Relaxed point defects in SbScO4 (P2/c)

Each is one defect in a periodic cell, named by the atoms that it adds and removes. Nearby atoms may have rearranged, and its site needn't be the most stable one. Unless it was free, the lattice is the bulk crystal's, which may come from another functional.

One interstitial Sb atom (O64Sb17Sc16, charge +3), loosely relaxed in r2SCAN:
97
Lattice="9.5639 -5.6582 -0.1388 -9.5639 -5.6582 0.1388 0.3286 -5.6582 -10.3491" pbc="T T T"
O -0.76 -6.224 -10.051
O -0.768 -11.885 -10.027
O 4.035 -11.937 -10.018
O -5.536 -11.917 -9.929
O 3.811 -9.155 -9.931
O -0.938 -14.783 -9.814
O -5.716 -9.152 -9.776
O -0.936 -9.13 -9.815
Sb 0.293 -16.082 -9.076
Sc 2.671 -13.245 -9.105
Sb 0.306 -10.404 -9.072
Sb 5.039 -10.401 -9.134
Sc 2.671 -7.567 -9.108
Sc -2.106 -7.512 -9.063
Sc -2.104 -13.17 -8.995
Sb -4.502 -10.419 -8.99
O 6.286 -9.13 -8.396
O 1.5 -14.811 -8.288
O 1.533 -9.154 -8.276
O 1.312 -11.938 -8.184
O 6.122 -11.876 -8.171
O -3.273 -9.122 -8.246
O 1.325 -6.262 -8.134
O -3.452 -11.882 -8.015
O 3.983 -10.755 -7.476
O -0.784 -10.759 -7.418
O 3.747 -7.822 -7.357
O -0.807 -5.14 -7.444
O -5.577 -10.739 -7.328
O -1.016 -7.869 -7.289
O -1.075 -13.52 -7.225
O -5.818 -7.877 -7.211
Sc 7.326 -9.567 -6.724
Sb 0.251 -12.285 -6.554
Sc -2.188 -9.378 -6.577
Sc 2.67 -9.402 -6.561
Sb 0.239 -6.633 -6.494
Sb 4.982 -6.602 -6.55
Sc -7.011 -9.456 -6.432
Sb -4.58 -6.636 -6.424
O 6.114 -8.014 -5.814
O 1.411 -13.55 -5.706
O 1.419 -7.917 -5.651
O 1.404 -10.789 -5.63
O 6.018 -10.818 -5.577
O -3.331 -7.893 -5.617
O 1.23 -5.126 -5.543
O -3.573 -10.77 -5.417
O -0.697 -11.85 -4.859
O 3.823 -6.245 -4.927
O -5.695 -6.327 -4.777
O -0.869 -6.338 -4.839
O 3.678 -9.189 -4.726
O -5.948 -9.101 -4.669
O -1.14 -3.648 -4.742
O -1.13 -9.317 -4.633
Sb 4.854 -10.516 -3.974
Sb 0.44 -10.382 -3.992
Sb 7.279 -7.965 -4.017
Sc 2.554 -7.584 -3.91
Sc -2.274 -7.519 -3.86
Sb 0.16 -4.854 -3.88
Sb 4.592 -4.731 -3.868
Sc -2.266 -10.923 -3.848
Sc -7.096 -7.587 -3.803
O -3.411 -9.318 -3.084
O 6.147 -9.296 -3.122
O 1.333 -3.525 -3.129
O 1.404 -9.092 -3.043
O 5.727 -6.196 -2.986
O 1.205 -11.895 -2.929
O -3.675 -6.337 -2.877
O 1.148 -6.323 -2.94
O -0.96 -10.749 -2.293
O -0.998 -5.147 -2.273
O -5.776 -5.125 -2.171
O 3.618 -5.133 -2.234
O -5.963 -7.914 -2.06
O -1.22 -7.885 -2.1
O 3.61 -7.89 -2.146
O -1.123 -2.321 -2.056
Sc 2.467 -9.458 -1.283
Sb 0.031 -6.634 -1.294
Sb 4.77 -6.623 -1.297
Sc 2.35 -3.748 -1.299
Sb 0.037 -0.94 -1.314
Sb -4.78 -6.629 -1.221
Sc -2.357 -9.369 -1.131
Sc -2.313 -3.882 -1.143
O 6.086 -7.861 -0.614
O 1.269 -7.879 -0.509
O 1.262 -2.172 -0.507
O 1.042 -10.747 -0.383
O -3.526 -7.863 -0.422
O 1.039 -5.102 -0.378
O 5.802 -5.096 -0.436
O -3.736 -5.131 -0.276

One interstitial Sb atom (O64Sb17Sc16, charge +4, atomic moments summing to 0.9 μB), loosely relaxed in r2SCAN:
97
Lattice="9.5639 -5.6582 -0.1388 -9.5639 -5.6582 0.1388 0.3286 -5.6582 -10.3491" pbc="T T T"
O -0.756 -6.224 -10.065
O -0.783 -11.872 -10.037
O 4.055 -11.941 -10.039
O -5.548 -11.919 -9.921
O 3.817 -9.159 -9.938
O -0.943 -14.781 -9.807
O -5.716 -9.141 -9.77
O -0.922 -9.126 -9.834
Sb 0.303 -16.075 -9.081
Sc 2.673 -13.221 -9.104
Sb 0.304 -10.41 -9.065
Sb 5.044 -10.407 -9.138
Sc 2.673 -7.585 -9.104
Sc -2.101 -7.507 -9.069
Sc -2.114 -13.165 -8.993
Sb -4.517 -10.415 -8.985
O 6.269 -9.123 -8.369
O 1.5 -14.8 -8.297
O 1.53 -9.159 -8.267
O -3.273 -9.121 -8.257
O 1.294 -11.942 -8.164
O 6.132 -11.869 -8.166
O 1.332 -6.262 -8.143
O -3.46 -11.88 -8.001
O 3.973 -10.767 -7.488
O -0.798 -5.142 -7.451
O -0.809 -10.771 -7.413
O -5.589 -10.743 -7.324
O -1.009 -7.867 -7.299
O 3.769 -7.851 -7.337
O -1.089 -13.544 -7.233
O -5.815 -7.876 -7.212
Sc 7.343 -9.593 -6.731
Sc -2.19 -9.356 -6.595
Sc 2.654 -9.43 -6.551
Sb 0.215 -12.304 -6.547
Sb 0.25 -6.635 -6.501
Sb 4.973 -6.594 -6.547
Sc -7.021 -9.442 -6.443
Sb -4.582 -6.631 -6.424
O 1.39 -13.55 -5.697
O 1.423 -7.92 -5.654
O 6.187 -7.938 -5.729
O 1.326 -10.806 -5.605
O 6.011 -10.798 -5.575
O -3.326 -7.879 -5.611
O 1.237 -5.125 -5.547
O -3.588 -10.742 -5.418
O 3.828 -6.256 -4.923
O -0.797 -11.937 -4.818
O -5.704 -6.316 -4.78
O -0.871 -6.318 -4.85
O 3.678 -9.189 -4.731
O -5.954 -9.097 -4.681
O -1.135 -3.617 -4.734
O -1.114 -9.313 -4.642
Sb 4.847 -10.513 -3.971
Sb 7.291 -7.969 -3.999
Sc -2.272 -10.835 -3.857
Sb 0.426 -10.386 -3.948
Sc 2.549 -7.591 -3.909
Sc -2.273 -7.482 -3.86
Sb 0.171 -4.852 -3.885
Sb -4.969 -10.388 -3.77
Sc -7.093 -7.592 -3.807
O -3.43 -9.314 -3.075
O 6.153 -9.276 -3.124
O 1.341 -3.529 -3.124
O 1.41 -9.095 -3.035
O 5.817 -6.28 -3.036
O 1.191 -11.914 -2.933
O -3.675 -6.32 -2.866
O 1.159 -6.315 -2.938
O -0.956 -10.74 -2.298
O -0.992 -5.138 -2.281
O 3.693 -5.148 -2.251
O 3.63 -7.892 -2.158
O -5.781 -5.125 -2.169
O -5.969 -7.919 -2.06
O -1.221 -7.878 -2.107
O -1.171 -2.277 -2.127
Sc 2.477 -9.442 -1.274
Sb 0.036 -6.631 -1.294
Sb 4.806 -6.645 -1.307
Sc 2.365 -3.772 -1.305
Sb 0.047 -0.936 -1.309
Sb -4.794 -6.634 -1.214
Sc -2.355 -9.354 -1.12
Sc -2.325 -3.93 -1.126
O 6.108 -7.885 -0.619
O 1.27 -7.876 -0.507
O 1.248 -2.194 -0.519
O 1.045 -10.745 -0.393
O -3.535 -7.865 -0.415
O 1.047 -5.111 -0.368
O 5.828 -5.112 -0.442
O -3.747 -5.141 -0.266

O in place of one Sc atom (O65Sb16Sc15, charge +1, atomic moments summing to 1.7 μB), loosely relaxed in r2SCAN:
96
Lattice="9.5639 -5.6582 -0.1388 -9.5639 -5.6582 0.1388 0.3286 -5.6582 -10.3491" pbc="T T T"
O 4.055 -11.845 -10.111
O -0.778 -11.878 -10.003
O -0.738 -6.289 -10.033
O -0.928 -14.805 -9.861
O -5.527 -11.87 -9.911
O 3.844 -9.104 -9.927
O -0.945 -9.156 -9.833
O -5.928 -9.203 -9.682
Sb 5.054 -10.416 -9.161
Sb 0.249 -16.128 -9.139
O 2.68 -14.056 -9.09
Sc 2.679 -7.581 -9.092
Sc -2.089 -13.239 -9.017
Sb 0.303 -10.419 -9.023
Sc -2.117 -7.581 -9.029
Sb -4.455 -10.469 -8.908
O 1.728 -14.865 -8.366
O 6.303 -9.155 -8.352
O 1.513 -9.105 -8.258
O 6.135 -11.878 -8.182
O -3.277 -9.147 -8.186
O 1.302 -11.846 -8.072
O 1.319 -6.212 -8.134
O -3.468 -11.948 -8.013
O 3.999 -10.722 -7.457
O -0.858 -10.703 -7.387
O -0.744 -5.006 -7.423
O -0.999 -13.498 -7.274
O -5.595 -10.746 -7.305
O -1.036 -7.804 -7.265
O 3.745 -7.837 -7.319
O -5.563 -7.99 -7.037
Sc 7.395 -9.384 -6.597
Sb 0.226 -12.215 -6.489
Sc 2.588 -9.436 -6.507
Sb 0.212 -6.571 -6.478
Sb 4.979 -6.609 -6.501
Sc -2.174 -9.408 -6.415
Sb -4.497 -6.472 -6.382
Sc -6.938 -9.438 -6.264
O 1.486 -13.493 -5.72
O 1.441 -7.819 -5.677
O 6.225 -7.847 -5.735
O 6.059 -10.678 -5.559
O -3.329 -7.797 -5.606
O -3.554 -10.738 -5.454
O 1.234 -10.715 -5.503
O 1.239 -5.064 -5.535
O 3.873 -6.227 -4.879
O -0.888 -11.909 -4.83
O -5.646 -6.201 -4.751
O -0.897 -6.208 -4.845
O -1.119 -9.115 -4.667
O 3.661 -9.108 -4.725
O -1.097 -3.446 -4.696
O -5.861 -9.122 -4.595
Sc 7.297 -7.548 -3.987
Sb 0.1 -10.397 -3.898
Sb 4.906 -10.355 -3.937
Sc 2.497 -7.518 -3.914
Sb 0.122 -4.697 -3.898
Sb -4.635 -10.398 -3.799
Sc -7.032 -7.518 -3.782
Sc -2.268 -7.517 -3.849
O 1.325 -9.122 -3.102
O 6.125 -9.104 -3.139
O 1.367 -3.45 -3.111
O 1.156 -11.885 -2.956
O -3.417 -9.116 -3.031
O 5.916 -6.251 -3.005
O -3.639 -6.208 -2.851
O 1.11 -6.203 -2.946
O 3.795 -5.057 -2.333
O -1.031 -5.021 -2.276
O -0.981 -10.738 -2.242
O -5.774 -5.064 -2.161
O -1.206 -7.799 -2.09
O 3.54 -7.834 -2.113
O -1.196 -2.19 -2.099
O -5.976 -7.82 -2.019
Sc 2.403 -9.438 -1.433
Sc -2.363 -9.409 -1.283
Sb 4.8 -6.557 -1.345
Sb -0.038 -6.474 -1.315
Sc 2.44 -3.778 -1.328
Sb 0.051 -0.952 -1.334
Sb -4.748 -6.571 -1.218
Sc -2.366 -3.726 -1.238
O 1.027 -7.99 -0.655
O 6.028 -7.84 -0.561
O 1.284 -2.179 -0.515
O 1.061 -10.746 -0.392
O -3.499 -7.805 -0.431
O 1.03 -5.066 -0.378
O 5.886 -5.045 -0.448
O -3.791 -5.007 -0.273

O in place of one Sc atom (O65Sb16Sc15, charge -1), loosely relaxed in r2SCAN:
96
Lattice="9.5639 -5.6582 -0.1388 -9.5639 -5.6582 0.1388 0.3286 -5.6582 -10.3491" pbc="T T T"
O 3.962 -11.603 -10.306
O -0.76 -11.91 -9.976
O -0.725 -6.284 -9.997
O -0.999 -14.837 -9.878
O -5.551 -11.789 -9.928
O 3.872 -9.008 -9.903
O -0.964 -9.162 -9.835
O -5.772 -9.117 -9.461
Sb 5.048 -10.379 -9.188
Sb 0.244 -16.072 -9.057
Sc 2.652 -7.524 -9.083
Sc -2.078 -13.269 -9.042
Sb 0.296 -10.424 -9.034
Sc -2.095 -7.575 -9.032
O 3.806 -13.479 -8.906
Sb -4.396 -10.486 -8.905
O 6.057 -11.929 -8.254
O 6.299 -9.173 -8.333
O 1.496 -9.088 -8.281
O 1.38 -14.855 -8.205
O -3.233 -9.163 -8.166
O 1.281 -6.267 -8.096
O -3.462 -11.995 -8.025
O 1.324 -11.787 -8.03
O 3.984 -10.739 -7.497
O -0.876 -10.72 -7.395
O -0.889 -5.132 -7.412
O -1.05 -13.496 -7.253
O -5.588 -10.795 -7.328
O -5.696 -8.001 -7.274
O -1.045 -7.854 -7.251
O 3.736 -7.874 -7.324
Sc 7.394 -9.413 -6.577
Sb 0.213 -12.229 -6.496
Sc -7.103 -9.453 -6.471
Sc 2.553 -9.469 -6.543
Sb 0.185 -6.594 -6.463
Sb 4.96 -6.634 -6.512
Sc -2.157 -9.426 -6.399
Sb -4.531 -6.521 -6.428
O 1.448 -13.491 -5.696
O 1.419 -7.853 -5.668
O 6.213 -7.861 -5.725
O 6.018 -10.713 -5.59
O -3.353 -7.816 -5.626
O -3.559 -10.754 -5.491
O 1.216 -10.719 -5.499
O 1.203 -5.087 -5.529
O 3.871 -6.267 -4.886
O -0.899 -11.908 -4.828
O 3.655 -9.144 -4.771
O -5.687 -6.257 -4.811
O -0.914 -6.245 -4.818
O -5.895 -9.124 -4.712
O -1.099 -3.483 -4.669
O -1.107 -9.135 -4.643
Sc 7.304 -7.555 -3.985
Sb -4.674 -10.371 -3.878
Sb 0.132 -10.41 -3.867
Sb 4.875 -10.384 -3.946
Sc 2.496 -7.583 -3.906
Sb 0.123 -4.747 -3.865
Sc -7.052 -7.607 -3.796
Sc -2.281 -7.528 -3.845
O 6.131 -9.137 -3.161
O 1.37 -9.161 -3.062
O -3.44 -9.122 -3.07
O 1.378 -3.504 -3.079
O 1.134 -11.939 -2.959
O 5.931 -6.226 -3.048
O -3.674 -6.233 -2.886
O 1.128 -6.248 -2.949
O 3.81 -5.025 -2.402
O -0.973 -10.732 -2.224
O -1.01 -5.073 -2.24
O -5.785 -5.031 -2.151
O -1.248 -7.794 -2.098
O 3.593 -7.82 -2.14
O -1.199 -2.173 -2.076
O -5.983 -7.831 -2.023
Sb 4.825 -6.517 -1.4
Sc -2.364 -9.392 -1.306
Sb 0.027 -6.571 -1.271
Sc 2.471 -3.83 -1.277
Sc -2.351 -3.742 -1.257
Sb 0.063 -0.93 -1.295
Sc 2.327 -9.258 -1.217
Sb -4.782 -6.546 -1.235
O 1.173 -7.871 -0.558
O 6.014 -7.819 -0.565
O 5.911 -5.042 -0.457
O 1.298 -2.181 -0.51
O -3.54 -7.799 -0.441
O 0.99 -5.016 -0.385
O 1.06 -10.745 -0.34
O -3.731 -5.045 -0.273

O in place of one Sc atom (O65Sb16Sc15, charge -3), loosely relaxed in r2SCAN:
96
Lattice="9.5639 -5.6582 -0.1388 -9.5639 -5.6582 0.1388 0.3286 -5.6582 -10.3491" pbc="T T T"
O 2.265 -13.363 -10.279
O 4.086 -11.784 -10.124
O -0.764 -11.892 -9.97
O -0.725 -6.288 -9.992
O -5.447 -11.967 -9.898
O 3.846 -9.102 -9.903
O -1.054 -14.876 -9.829
O -5.451 -9.21 -9.819
O -0.913 -9.157 -9.836
Sb 0.252 -16.08 -9.051
Sb 5.069 -10.413 -9.144
Sc 2.69 -7.532 -9.091
Sc -2.097 -13.257 -9.032
Sb -4.398 -10.447 -8.962
Sb 0.313 -10.433 -9.014
Sc -2.089 -7.581 -8.975
O 1.525 -9.107 -8.278
O 6.281 -9.14 -8.318
O 1.363 -14.868 -8.191
O 6.122 -11.895 -8.186
O -3.156 -9.189 -8.161
O 1.279 -6.302 -8.122
O -3.439 -11.953 -8.013
O 1.314 -11.803 -8.018
O -0.862 -10.713 -7.377
O 4.025 -10.667 -7.445
O -0.875 -5.132 -7.399
O -5.571 -10.762 -7.341
O 3.742 -7.84 -7.317
O -1.062 -13.485 -7.242
O -0.999 -7.855 -7.226
O -5.716 -7.845 -7.146
Sc 7.369 -9.428 -6.579
Sc -6.938 -9.25 -6.571
Sb 0.208 -12.225 -6.478
Sc 2.585 -9.455 -6.531
Sb 0.228 -6.572 -6.461
Sb 4.971 -6.588 -6.522
Sc -2.16 -9.42 -6.387
Sb -4.581 -6.566 -6.414
O 1.446 -7.841 -5.663
O 6.211 -7.842 -5.727
O 1.417 -13.477 -5.646
O 6.022 -10.735 -5.567
O -3.309 -7.812 -5.619
O 1.248 -5.053 -5.559
O -3.556 -10.742 -5.454
O 1.226 -10.707 -5.502
O 3.89 -6.279 -4.866
O -0.896 -11.886 -4.806
O 3.681 -9.139 -4.763
O -0.882 -6.231 -4.815
O -5.683 -6.231 -4.732
O -1.103 -3.463 -4.687
O -5.916 -9.16 -4.623
O -1.088 -9.131 -4.627
Sc 7.299 -7.543 -3.981
Sb 0.167 -10.391 -3.853
Sb 4.887 -10.393 -3.926
Sc 2.505 -7.606 -3.886
Sc -2.295 -7.529 -3.881
Sb 0.16 -4.712 -3.93
Sb -4.683 -10.399 -3.827
Sc -7.026 -7.593 -3.794
O 6.145 -9.133 -3.153
O 1.413 -9.159 -3.074
O -3.439 -9.136 -3.057
O 1.366 -3.483 -3.066
O 5.937 -6.229 -3.004
O 1.15 -11.937 -2.949
O -3.646 -6.249 -2.886
O 1.118 -6.228 -2.943
O -1.02 -4.994 -2.293
O 3.811 -5.043 -2.319
O -0.94 -10.703 -2.205
O 3.636 -7.798 -2.185
O -1.321 -7.742 -2.114
O -5.739 -5.044 -2.121
O -1.178 -2.151 -2.089
O -5.966 -7.837 -2.016
Sc -2.362 -9.395 -1.295
Sb -0.082 -6.468 -1.334
Sb 4.833 -6.547 -1.33
Sc 2.461 -3.789 -1.291
Sb 0.077 -0.913 -1.284
Sb -4.737 -6.565 -1.224
Sc -2.361 -3.714 -1.23
Sc 2.473 -9.228 -1.079
O 0.717 -8.087 -0.68
O 6.113 -7.8 -0.567
O 1.295 -2.192 -0.508
O -3.524 -7.855 -0.437
O 1.003 -5.051 -0.397
O 5.911 -5.034 -0.449
O 1.092 -10.772 -0.31
O -3.607 -5.149 -0.283

O in place of one Sc atom (O65Sb16Sc15, charge -5), loosely relaxed in r2SCAN:
96
Lattice="9.5639 -5.6582 -0.1388 -9.5639 -5.6582 0.1388 0.3286 -5.6582 -10.3491" pbc="T T T"
O 3.993 -11.707 -10.261
O -0.743 -11.9 -9.99
O 3.871 -9.026 -9.954
O -0.779 -6.273 -10.027
O -1.036 -14.823 -9.879
O -5.5 -11.914 -9.91
O -5.569 -9.178 -9.916
O -0.882 -9.138 -9.89
Sb 5.041 -10.397 -9.196
Sb 0.187 -16.088 -9.075
Sc 2.704 -7.504 -9.059
Sc -2.125 -13.211 -9.024
Sb 0.315 -10.42 -9.039
Sc -2.114 -7.591 -9.008
Sb -4.516 -10.348 -8.918
O 6.081 -11.911 -8.381
O 6.301 -9.143 -8.361
O -3.037 -9.278 -8.255
O 1.515 -9.096 -8.285
O 1.306 -14.885 -8.241
O 1.215 -6.311 -8.163
O -3.503 -11.934 -8.031
O 1.312 -11.804 -8.044
O 3.251 -13.33 -7.793
O 3.97 -10.565 -7.584
O -5.767 -10.988 -7.435
O -0.86 -10.74 -7.414
O -5.212 -8.658 -7.399
O -0.93 -5.142 -7.41
O -0.989 -7.867 -7.275
O 3.741 -7.912 -7.312
O -1.085 -13.492 -7.245
Sc 7.291 -9.464 -6.563
Sc -7.005 -9.29 -6.595
Sb 4.935 -6.618 -6.551
Sb 0.196 -12.234 -6.504
Sc 2.613 -9.507 -6.55
Sb -4.676 -6.713 -6.478
Sb 0.198 -6.572 -6.48
Sc -2.137 -9.421 -6.383
O 1.395 -13.482 -5.654
O 1.433 -7.826 -5.696
O 6.204 -7.819 -5.732
O -3.129 -7.91 -5.571
O 1.21 -5.043 -5.578
O -3.623 -10.716 -5.537
O 1.186 -10.709 -5.53
O 6.027 -10.651 -5.482
O 3.86 -6.25 -4.896
O -0.921 -11.898 -4.825
O 3.68 -9.068 -4.77
O -0.888 -6.232 -4.824
O -5.91 -9.099 -4.68
O -1.108 -3.47 -4.682
O -1.061 -9.143 -4.618
O -5.884 -6.09 -4.502
Sc 7.289 -7.574 -3.981
Sb -4.693 -10.362 -3.883
Sb 0.154 -10.413 -3.866
Sb 4.856 -10.368 -3.921
Sc 2.49 -7.593 -3.931
Sc -2.289 -7.506 -3.874
Sb 0.14 -4.726 -3.907
Sc -7.034 -7.564 -3.787
O 1.399 -9.173 -3.09
O -3.446 -9.134 -3.065
O 6.126 -9.107 -3.12
O 5.916 -6.223 -3.069
O 1.355 -3.492 -3.063
O 1.133 -6.233 -2.98
O 1.123 -11.941 -2.946
O -3.65 -6.221 -2.844
O 3.799 -5.013 -2.394
O -0.993 -5.058 -2.261
O -0.978 -10.732 -2.228
O 3.596 -7.774 -2.206
O -1.226 -7.795 -2.101
O -5.731 -4.964 -2.057
O -1.186 -2.178 -2.097
O -5.976 -7.805 -2.01
Sb 4.819 -6.53 -1.39
Sc -2.365 -9.361 -1.314
Sb 0.038 -6.558 -1.293
Sc 2.47 -3.78 -1.293
Sb 0.049 -0.929 -1.291
Sc 2.407 -9.248 -1.164
Sb -4.76 -6.518 -1.202
Sc -2.371 -3.774 -1.23
O 1.171 -7.846 -0.575
O 6.085 -7.792 -0.61
O 5.874 -5 -0.524
O 1.294 -2.164 -0.5
O 1.027 -10.746 -0.351
O -3.52 -7.812 -0.45
O 1.017 -5.01 -0.398
O -3.664 -5.103 -0.23

O in place of one Sc atom (O65Sb16Sc15, charge -2, atomic moments summing to 0.9 μB), loosely relaxed in r2SCAN:
96
Lattice="9.5639 -5.6582 -0.1388 -9.5639 -5.6582 0.1388 0.3286 -5.6582 -10.3491" pbc="T T T"
O 4.056 -11.8 -10.137
O 2.117 -13.342 -9.98
O -0.728 -11.92 -9.967
O -0.724 -6.282 -9.997
O -0.971 -14.833 -9.876
O -5.448 -11.972 -9.91
O 3.84 -9.112 -9.907
O -5.481 -9.249 -9.847
O -0.924 -9.164 -9.844
Sb 0.259 -16.091 -9.054
Sb 5.055 -10.423 -9.143
Sc 2.695 -7.542 -9.085
Sc -2.093 -13.267 -9.03
Sb -4.391 -10.461 -8.962
Sb 0.308 -10.414 -9.001
Sc -2.094 -7.58 -8.978
O 1.412 -14.852 -8.262
O 6.3 -9.159 -8.344
O 1.522 -9.095 -8.269
O 6.107 -11.904 -8.194
O -3.17 -9.188 -8.165
O 1.291 -6.289 -8.12
O -3.442 -11.964 -8.014
O 1.315 -11.774 -7.997
O -0.872 -10.715 -7.379
O 4.019 -10.675 -7.446
O -0.86 -5.118 -7.409
O -1.048 -13.491 -7.254
O -5.569 -10.765 -7.349
O 3.743 -7.847 -7.315
O -5.72 -7.851 -7.157
O -1.003 -7.85 -7.234
Sc 7.365 -9.425 -6.586
Sc -6.931 -9.254 -6.567
Sb 0.2 -12.22 -6.469
Sc 2.583 -9.454 -6.521
Sb 0.227 -6.575 -6.461
Sb 4.967 -6.593 -6.514
Sc -2.165 -9.42 -6.388
Sb -4.582 -6.577 -6.413
O 1.419 -13.478 -5.66
O 1.443 -7.838 -5.652
O 6.21 -7.848 -5.733
O 6.02 -10.735 -5.578
O -3.305 -7.812 -5.609
O 1.242 -5.047 -5.57
O -3.56 -10.744 -5.452
O 1.223 -10.705 -5.493
O 3.885 -6.281 -4.858
O -0.902 -11.884 -4.805
O -0.888 -6.222 -4.822
O 3.668 -9.139 -4.74
O -5.682 -6.231 -4.733
O -1.113 -3.453 -4.696
O -5.915 -9.155 -4.629
O -1.088 -9.126 -4.628
Sc 7.292 -7.539 -3.988
Sb 0.159 -10.389 -3.851
Sb 4.895 -10.395 -3.941
Sc 2.493 -7.602 -3.878
Sc -2.282 -7.538 -3.877
Sb 0.152 -4.697 -3.946
Sb -4.686 -10.392 -3.826
Sc -7.032 -7.591 -3.802
O 6.12 -9.121 -3.15
O 1.356 -3.476 -3.072
O 1.402 -9.164 -3.043
O -3.433 -9.136 -3.049
O 5.922 -6.235 -3.003
O 1.151 -11.932 -2.948
O -3.642 -6.249 -2.885
O 1.097 -6.217 -2.942
O -1.047 -4.972 -2.307
O 3.799 -5.046 -2.32
O -0.953 -10.715 -2.213
O -1.247 -7.768 -2.102
O 3.562 -7.795 -2.109
O -5.738 -5.057 -2.124
O -1.191 -2.153 -2.091
O -5.964 -7.837 -2.021
Sb -0.112 -6.414 -1.352
Sc -2.361 -9.417 -1.289
Sb 4.827 -6.544 -1.336
Sc 2.454 -3.773 -1.302
Sb 0.068 -0.922 -1.294
Sb -4.722 -6.587 -1.225
Sc -2.382 -3.698 -1.235
Sc 2.551 -9.379 -1.144
O 1.005 -7.95 -0.721
O 6.088 -7.803 -0.559
O 1.292 -2.184 -0.504
O -3.501 -7.866 -0.446
O 1.003 -5.052 -0.39
O 5.897 -5.041 -0.441
O 1.086 -10.752 -0.338
O -3.605 -5.158 -0.282

O in place of one Sc atom (O65Sb16Sc15, charge -4, atomic moments summing to 0.9 μB), loosely relaxed in r2SCAN:
96
Lattice="9.5639 -5.6582 -0.1388 -9.5639 -5.6582 0.1388 0.3286 -5.6582 -10.3491" pbc="T T T"
O 4.011 -11.748 -10.218
O -0.751 -11.896 -9.993
O -0.767 -6.266 -10.024
O -1.017 -14.819 -9.881
O -5.502 -11.928 -9.929
O -5.589 -9.177 -9.878
O -0.896 -9.139 -9.886
O 3.856 -9.055 -9.941
Sb 5.042 -10.405 -9.188
Sb 0.222 -16.071 -9.08
Sc 2.691 -7.511 -9.076
Sc -2.122 -13.218 -9.043
Sb -4.505 -10.378 -8.955
Sb 0.305 -10.419 -9.04
Sc -2.107 -7.59 -9.026
O 6.3 -9.148 -8.368
O 1.371 -14.873 -8.257
O 6.085 -11.915 -8.322
O -3.073 -9.268 -8.257
O 1.509 -9.095 -8.289
O 1.229 -6.305 -8.16
O -3.498 -11.941 -8.046
O 1.302 -11.79 -8.034
O 3.28 -13.165 -7.573
O 4.016 -10.587 -7.514
O -5.725 -10.932 -7.426
O -0.869 -10.715 -7.399
O -0.902 -5.117 -7.42
O -1.08 -13.484 -7.259
O -5.192 -8.556 -7.303
O 3.732 -7.896 -7.32
O -1.018 -7.844 -7.266
Sc 2.582 -9.483 -6.553
Sc 7.326 -9.434 -6.589
Sc -6.99 -9.274 -6.575
Sb 4.939 -6.61 -6.556
Sb 0.186 -12.223 -6.497
Sb -4.618 -6.623 -6.453
Sb 0.202 -6.565 -6.483
Sc -2.168 -9.403 -6.402
O 1.424 -7.833 -5.696
O 6.201 -7.826 -5.742
O 1.36 -13.491 -5.637
O -3.219 -7.841 -5.577
O 1.215 -5.043 -5.578
O -3.62 -10.71 -5.528
O 1.201 -10.717 -5.512
O 6.019 -10.69 -5.542
O 3.866 -6.267 -4.896
O -0.928 -11.892 -4.824
O 3.659 -9.12 -4.772
O -0.891 -6.237 -4.828
O -5.934 -9.125 -4.653
O -5.76 -6.194 -4.664
O -1.122 -3.48 -4.686
O -1.09 -9.139 -4.639
Sc 7.285 -7.569 -3.986
Sb -4.698 -10.378 -3.869
Sb 0.138 -10.403 -3.868
Sb 4.869 -10.386 -3.941
Sc 2.488 -7.598 -3.927
Sc -2.278 -7.517 -3.858
Sb 0.139 -4.73 -3.911
Sc -7.056 -7.581 -3.794
O 1.377 -9.16 -3.087
O -3.445 -9.139 -3.069
O 6.127 -9.127 -3.145
O 5.913 -6.23 -3.057
O 1.347 -3.486 -3.069
O 1.122 -11.935 -2.956
O 1.138 -6.233 -2.98
O -3.649 -6.232 -2.865
O 3.799 -5.028 -2.371
O -0.992 -5.064 -2.265
O -0.983 -10.731 -2.231
O 3.599 -7.795 -2.204
O -1.231 -7.798 -2.1
O -5.766 -5.019 -2.125
O -1.19 -2.176 -2.102
O -5.981 -7.822 -2.029
Sb 4.813 -6.546 -1.378
Sc -2.367 -9.38 -1.308
Sb 0.041 -6.562 -1.294
Sc 2.455 -3.784 -1.299
Sb 0.048 -0.927 -1.297
Sc 2.406 -9.249 -1.162
Sb -4.766 -6.542 -1.225
Sc -2.363 -3.775 -1.246
O 1.172 -7.85 -0.572
O 6.083 -7.807 -0.609
O -3.527 -7.825 -0.46
O 5.879 -5.022 -0.501
O 1.29 -2.169 -0.51
O 1.04 -10.749 -0.36
O 1.015 -5.015 -0.394
O -3.68 -5.107 -0.27
